Relaxed surfaces of CeV2O7 (Pa-3)

Miller indices refer to the conventional cell with roughly a = 9.2 Å. A slab's termination, or an adsorbate's site, needn't be the most stable one. Unless it was free, the lattice is the bulk crystal's, which may come from another functional.

A (100) slab (4 Ce, 28 O and 8 V atoms), relaxed in r2SCAN+U with the first 16 atoms held:
40
Lattice="9.2698 0 0 0 9.2698 0 0 0 25.4876" pbc="T T F"
O 6.634 3.822 9.76
O 7.271 8.457 9.76
O 8.688 1.999 9.99
O 5.217 6.634 9.99
V 8.25 3.615 10.198
V 5.655 8.25 10.198
O 3.822 4.053 11.177
O 0.812 8.688 11.177
O 8.457 4.053 11.814
O 5.447 8.688 11.814
V 3.615 3.615 12.793
V 1.02 8.25 12.793
O 4.053 1.999 13
O 0.582 6.634 13
O 1.999 3.822 13.231
O 2.636 8.457 13.231
O 3.843 0.63 6.663
O 0.791 5.265 6.663
V 3.601 1.048 8.167
V 1.033 5.683 8.167
O 4.095 2.718 8.365
O 0.538 7.353 8.364
O 1.903 0.839 8.553
O 2.731 5.472 8.553
O 0.008 4.631 9.221
Ce 4.553 4.601 9.247
Ce 0.081 9.236 9.247
O 4.626 9.267 9.222
Ce 9.188 4.601 13.744
Ce 4.716 9.236 13.744
O 4.643 4.631 13.77
O 9.262 9.266 13.771
O 6.538 0.838 14.438
O 7.366 5.472 14.438
O 8.73 2.718 14.626
O 5.174 7.352 14.626
V 8.236 1.048 14.824
V 5.668 5.683 14.825
O 8.478 0.632 16.329
O 5.425 5.265 16.329

A (100) slab (4 Ce, 28 O and 8 V atoms), relaxed in r2SCAN+U with the first 12 atoms held:
40
Lattice="9.2698 0 0 0 9.2698 0 0 0 25.4876" pbc="T T F"
O 3.843 0.63 6.662
O 0.791 5.265 6.661
V 3.601 1.048 8.166
V 1.033 5.683 8.165
O 4.095 2.718 8.363
O 0.538 7.353 8.363
O 1.903 0.839 8.552
O 2.731 5.472 8.552
O 0.008 4.631 9.219
Ce 4.553 4.601 9.245
Ce 0.081 9.236 9.245
O 4.626 9.267 9.22
O 6.633 3.885 9.404
O 7.272 8.52 9.489
O 8.585 1.982 9.789
O 5.314 6.618 9.812
V 8.171 3.602 10.042
V 5.714 8.239 10.075
O 0.753 8.651 11.248
O 3.888 4.017 11.251
O 8.212 3.982 11.702
O 5.616 8.621 11.733
V 3.536 3.718 12.895
V 1.021 8.356 12.908
O 1.89 3.994 13.188
O 3.929 2.11 13.272
O 0.611 6.75 13.274
O 2.65 8.632 13.275
Ce 4.771 0.053 13.625
Ce 9.048 4.683 13.598
O 0.022 0.172 13.826
O 4.485 4.798 13.87
O 6.552 0.978 14.346
O 7.246 5.593 14.284
O 8.691 2.887 14.663
O 5.137 7.516 14.67
V 8.214 1.209 14.844
V 5.606 5.835 14.84
O 8.369 0.788 16.356
O 5.506 5.425 16.36
